Relaxed surfaces of IrPd3Sb4 (P-3m1)

Miller indices refer to the conventional cell with roughly a = 4.1 Å, c = 11.2 Å. A slab's termination, or an adsorbate's site, needn't be the most stable one. Unless it was free, the lattice is the bulk crystal's, which may come from another functional.

A (10-10) slab (3 Ir, 9 Pd and 12 Sb atoms), relaxed in RPBE:
24
Lattice="4.1658 0 0 0 11.3674 0 0 0 23.9406" pbc="T T F"
Sb 0 10.074 7.317
Sb 0 4.125 7.355
Pd 2.083 2.752 8.528
Pd 2.083 5.565 8.468
Pd 2.083 8.491 8.505
Ir 2.083 11.278 8.498
Sb 0 7.014 9.446
Sb 0 1.312 9.531
Sb 2.083 10.045 10.813
Sb 2.083 4.243 10.866
Pd 0 8.545 11.877
Ir 0 0 11.97
Pd 0 5.684 11.97
Pd 0 2.823 12.064
Sb 2.083 1.323 13.128
Sb 2.083 7.125 13.074
Sb 0 10.055 14.41
Sb 0 4.353 14.494
Ir 2.083 0.089 15.442
Pd 2.083 2.876 15.436
Pd 2.083 8.615 15.413
Pd 2.083 5.803 15.472
Sb 0 1.293 16.623
Sb 0 7.243 16.585

A (10-10) slab with H added as an adsorbate (1 H, 6 Ir, 18 Pd and 24 Sb atoms), relaxed in RPBE with the first 28 atoms held:
49
Lattice="8.3317 0 0 0 11.3674 0 0 0 23.9406" pbc="T T F"
Sb 0 4.125 6.105
Sb 4.166 4.125 6.105
Sb 0 10.074 6.067
Sb 4.166 10.074 6.067
Pd 2.083 5.565 7.218
Pd 6.249 5.565 7.218
Ir 2.083 11.278 7.248
Ir 6.249 11.278 7.248
Pd 2.083 2.752 7.278
Pd 6.249 2.752 7.278
Pd 2.083 8.491 7.255
Pd 6.249 8.491 7.255
Sb 0 7.014 8.196
Sb 4.166 7.014 8.196
Sb 0 1.312 8.281
Sb 4.166 1.312 8.281
Sb 2.083 4.243 9.616
Sb 6.249 4.243 9.616
Sb 2.083 10.045 9.563
Sb 6.249 10.045 9.563
Pd 0 8.545 10.627
Pd 4.166 8.545 10.627
Ir 0 0 10.72
Ir 4.166 0 10.72
Pd 0 5.684 10.72
Pd 4.166 5.684 10.72
Pd 0 2.823 10.814
Pd 4.166 2.823 10.814
Sb 2.083 7.13 11.841
Sb 6.249 7.138 11.804
Sb 2.083 1.292 11.902
Sb 6.249 1.318 11.878
Sb 4.17 10.092 13.147
Sb 8.327 10.092 13.147
Sb 0.016 4.317 13.24
Sb 4.15 4.317 13.24
Pd 6.249 8.609 14.15
Ir 6.249 0.094 14.206
Pd 2.083 2.827 14.201
Pd 6.249 2.871 14.184
Pd 2.083 5.778 14.222
Pd 6.249 5.771 14.153
Pd 2.083 8.602 14.182
Ir 2.083 0.061 14.365
Sb 4.199 7.176 15.3
Sb 8.299 7.176 15.3
Sb 4.2 1.289 15.434
Sb 8.297 1.289 15.434
H 2.083 10.191 15.481

A (10-10) slab with H added as an adsorbate (1 H, 6 Ir, 18 Pd and 24 Sb atoms), relaxed in RPBE with the first 28 atoms held:
49
Lattice="8.3317 0 0 0 11.3674 0 0 0 23.9406" pbc="T T F"
Sb 0 4.125 6.105
Sb 4.166 4.125 6.105
Sb 0 10.074 6.067
Sb 4.166 10.074 6.067
Pd 2.083 5.565 7.218
Pd 6.249 5.565 7.218
Ir 2.083 11.278 7.248
Ir 6.249 11.278 7.248
Pd 2.083 2.752 7.278
Pd 6.249 2.752 7.278
Pd 2.083 8.491 7.255
Pd 6.249 8.491 7.255
Sb 0 7.014 8.196
Sb 4.166 7.014 8.196
Sb 0 1.312 8.281
Sb 4.166 1.312 8.281
Sb 2.083 4.243 9.616
Sb 6.249 4.243 9.616
Sb 2.083 10.045 9.563
Sb 6.249 10.045 9.563
Pd 0 8.545 10.627
Pd 4.166 8.545 10.627
Ir 0 0 10.72
Ir 4.166 0 10.72
Pd 0 5.684 10.72
Pd 4.166 5.684 10.72
Pd 0 2.823 10.814
Pd 4.166 2.823 10.814
Sb 2.083 7.095 11.844
Sb 6.249 7.112 11.823
Sb 2.083 1.335 11.882
Sb 6.249 1.315 11.879
Sb 4.194 4.346 13.218
Sb 8.304 4.346 13.218
Sb 0.012 10.068 13.156
Sb 4.153 10.068 13.156
Pd 6.249 8.626 14.141
Ir 2.083 0.121 14.196
Ir 6.249 0.084 14.199
Pd 6.249 2.864 14.198
Pd 6.249 5.808 14.23
Pd 2.083 8.589 14.156
Pd 2.083 5.749 14.342
Pd 2.083 2.911 14.358
Sb 4.183 7.253 15.343
Sb 8.314 7.253 15.343
Sb 4.178 1.261 15.4
Sb 8.319 1.261 15.4
H 2.083 4.346 15.385

A (10-10) slab with S added as an adsorbate (6 Ir, 18 Pd, 1 S and 24 Sb atoms), relaxed in RPBE with the first 28 atoms held:
49
Lattice="8.3317 0 0 0 11.3674 0 0 0 23.9406" pbc="T T F"
Sb 0 4.125 6.105
Sb 4.166 4.125 6.105
Sb 0 10.074 6.067
Sb 4.166 10.074 6.067
Pd 2.083 5.565 7.218
Pd 6.249 5.565 7.218
Ir 2.083 11.278 7.248
Ir 6.249 11.278 7.248
Pd 2.083 2.752 7.278
Pd 6.249 2.752 7.278
Pd 2.083 8.491 7.255
Pd 6.249 8.491 7.255
Sb 0 7.014 8.196
Sb 4.166 7.014 8.196
Sb 0 1.312 8.281
Sb 4.166 1.312 8.281
Sb 2.083 4.243 9.616
Sb 6.249 4.243 9.616
Sb 2.083 10.045 9.563
Sb 6.249 10.045 9.563
Pd 0 8.545 10.627
Pd 4.166 8.545 10.627
Ir 0 0 10.72
Ir 4.166 0 10.72
Pd 0 5.684 10.72
Pd 4.166 5.684 10.72
Pd 0 2.823 10.814
Pd 4.166 2.823 10.814
Sb 2.08 7.114 11.826
Sb 6.252 7.181 11.826
Sb 6.25 1.322 11.858
Sb 2.079 1.227 11.965
Sb 8.301 10.081 13.116
Sb 0.008 4.242 13.218
Sb 4.098 4.466 13.242
Sb 4.199 10.167 13.152
Pd 6.115 2.92 14.118
Pd 6.346 5.795 14.134
Pd 2.278 8.541 14.087
Ir 6.269 0.139 14.213
Pd 2.141 2.825 14.166
Pd 6.24 8.614 14.232
Pd 1.924 5.778 14.299
Ir 1.933 0.032 14.501
Sb 4.235 7.011 15.311
Sb 4.175 1.281 15.422
Sb 8.225 1.509 15.424
Sb 0.064 7.56 15.508
S 1.718 9.727 16.122

A (10-10) slab with S added as an adsorbate (6 Ir, 18 Pd, 1 S and 24 Sb atoms), relaxed in RPBE with the first 28 atoms held:
49
Lattice="8.3317 0 0 0 11.3674 0 0 0 23.9406" pbc="T T F"
Sb 0 4.125 6.105
Sb 4.166 4.125 6.105
Sb 0 10.074 6.067
Sb 4.166 10.074 6.067
Pd 2.083 5.565 7.218
Pd 6.249 5.565 7.218
Ir 2.083 11.278 7.248
Ir 6.249 11.278 7.248
Pd 2.083 2.752 7.278
Pd 6.249 2.752 7.278
Pd 2.083 8.491 7.255
Pd 6.249 8.491 7.255
Sb 0 7.014 8.196
Sb 4.166 7.014 8.196
Sb 0 1.312 8.281
Sb 4.166 1.312 8.281
Sb 2.083 4.243 9.616
Sb 6.249 4.243 9.616
Sb 2.083 10.045 9.563
Sb 6.249 10.045 9.563
Pd 0 8.545 10.627
Pd 4.166 8.545 10.627
Ir 0 0 10.72
Ir 4.166 0 10.72
Pd 0 5.684 10.72
Pd 4.166 5.684 10.72
Pd 0 2.823 10.814
Pd 4.166 2.823 10.814
Sb 2.083 7.105 11.814
Sb 6.248 7.105 11.814
Sb 2.082 1.32 11.944
Sb 6.25 1.32 11.944
Sb 0 10.042 13.074
Sb 4.166 9.982 13.131
Sb 0 4.454 13.188
Sb 4.166 4.085 13.279
Pd 2.022 8.564 14.145
Pd 6.31 8.564 14.145
Pd 2.224 5.748 14.179
Pd 6.108 5.748 14.179
Ir 2.156 0.031 14.254
Ir 6.175 0.031 14.254
Pd 1.961 2.842 14.369
Pd 6.371 2.842 14.369
Sb 0 7.042 15.261
Sb 4.166 7.333 15.341
Sb 4.166 1.32 15.428
Sb 0 0.237 15.856
S 0 2.698 15.87

A (10-10) slab with S added as an adsorbate (6 Ir, 18 Pd, 1 S and 24 Sb atoms), relaxed in RPBE with the first 28 atoms held:
49
Lattice="8.3317 0 0 0 11.3674 0 0 0 23.9406" pbc="T T F"
Sb 0 4.125 6.105
Sb 4.166 4.125 6.105
Sb 0 10.074 6.067
Sb 4.166 10.074 6.067
Pd 2.083 5.565 7.218
Pd 6.249 5.565 7.218
Ir 2.083 11.278 7.248
Ir 6.249 11.278 7.248
Pd 2.083 2.752 7.278
Pd 6.249 2.752 7.278
Pd 2.083 8.491 7.255
Pd 6.249 8.491 7.255
Sb 0 7.014 8.196
Sb 4.166 7.014 8.196
Sb 0 1.312 8.281
Sb 4.166 1.312 8.281
Sb 2.083 4.243 9.616
Sb 6.249 4.243 9.616
Sb 2.083 10.045 9.563
Sb 6.249 10.045 9.563
Pd 0 8.545 10.627
Pd 4.166 8.545 10.627
Ir 0 0 10.72
Ir 4.166 0 10.72
Pd 0 5.684 10.72
Pd 4.166 5.684 10.72
Pd 0 2.823 10.814
Pd 4.166 2.823 10.814
Sb 2.088 7.116 11.811
Sb 6.244 7.116 11.811
Sb 2.082 1.309 11.882
Sb 6.249 1.309 11.882
Sb 4.166 10.034 13.131
Sb 0 10.089 13.123
Sb 0 4.27 13.223
Sb 4.166 4.302 13.233
Ir 2.099 0.057 14.191
Ir 6.233 0.057 14.191
Pd 2.087 2.843 14.199
Pd 6.245 2.843 14.199
Pd 2.086 5.775 14.184
Pd 6.246 5.775 14.184
Pd 2.108 8.597 14.174
Pd 6.224 8.597 14.174
Sb 4.166 7.214 15.313
Sb 0 1.23 15.372
Sb 4.166 1.263 15.393
Sb 0 7.227 15.354
S 0 6.755 17.584

A (10-10) slab (6 Ir, 18 Pd and 24 Sb atoms), relaxed in RPBE with the first 28 atoms held:
48
Lattice="8.3317 0 0 0 11.3674 0 0 0 23.9406" pbc="T T F"
Sb 0 4.125 6.105
Sb 4.166 4.125 6.105
Sb 0 10.074 6.067
Sb 4.166 10.074 6.067
Pd 2.083 5.565 7.218
Pd 6.249 5.565 7.218
Ir 2.083 11.278 7.248
Ir 6.249 11.278 7.248
Pd 2.083 2.752 7.278
Pd 6.249 2.752 7.278
Pd 2.083 8.491 7.255
Pd 6.249 8.491 7.255
Sb 0 7.014 8.196
Sb 4.166 7.014 8.196
Sb 0 1.312 8.281
Sb 4.166 1.312 8.281
Sb 2.083 4.243 9.616
Sb 6.249 4.243 9.616
Sb 2.083 10.045 9.563
Sb 6.249 10.045 9.563
Pd 0 8.545 10.627
Pd 4.166 8.545 10.627
Ir 0 0 10.72
Ir 4.166 0 10.72
Pd 0 5.684 10.72
Pd 4.166 5.684 10.72
Pd 0 2.823 10.814
Pd 4.166 2.823 10.814
Sb 2.083 7.119 11.814
Sb 6.249 7.119 11.814
Sb 2.083 1.314 11.873
Sb 6.249 1.313 11.874
Sb 0.001 4.343 13.246
Sb 4.167 4.335 13.244
Sb 0.001 10.061 13.155
Sb 4.167 10.059 13.157
Pd 2.08 8.609 14.149
Pd 6.253 8.609 14.149
Ir 2.084 0.086 14.191
Ir 6.248 0.086 14.192
Pd 2.083 2.87 14.187
Pd 6.252 2.87 14.186
Pd 2.09 5.795 14.205
Pd 6.244 5.794 14.206
Sb 0.001 7.223 15.313
Sb 4.167 7.238 15.316
Sb 0.001 1.284 15.37
Sb 4.167 1.286 15.37
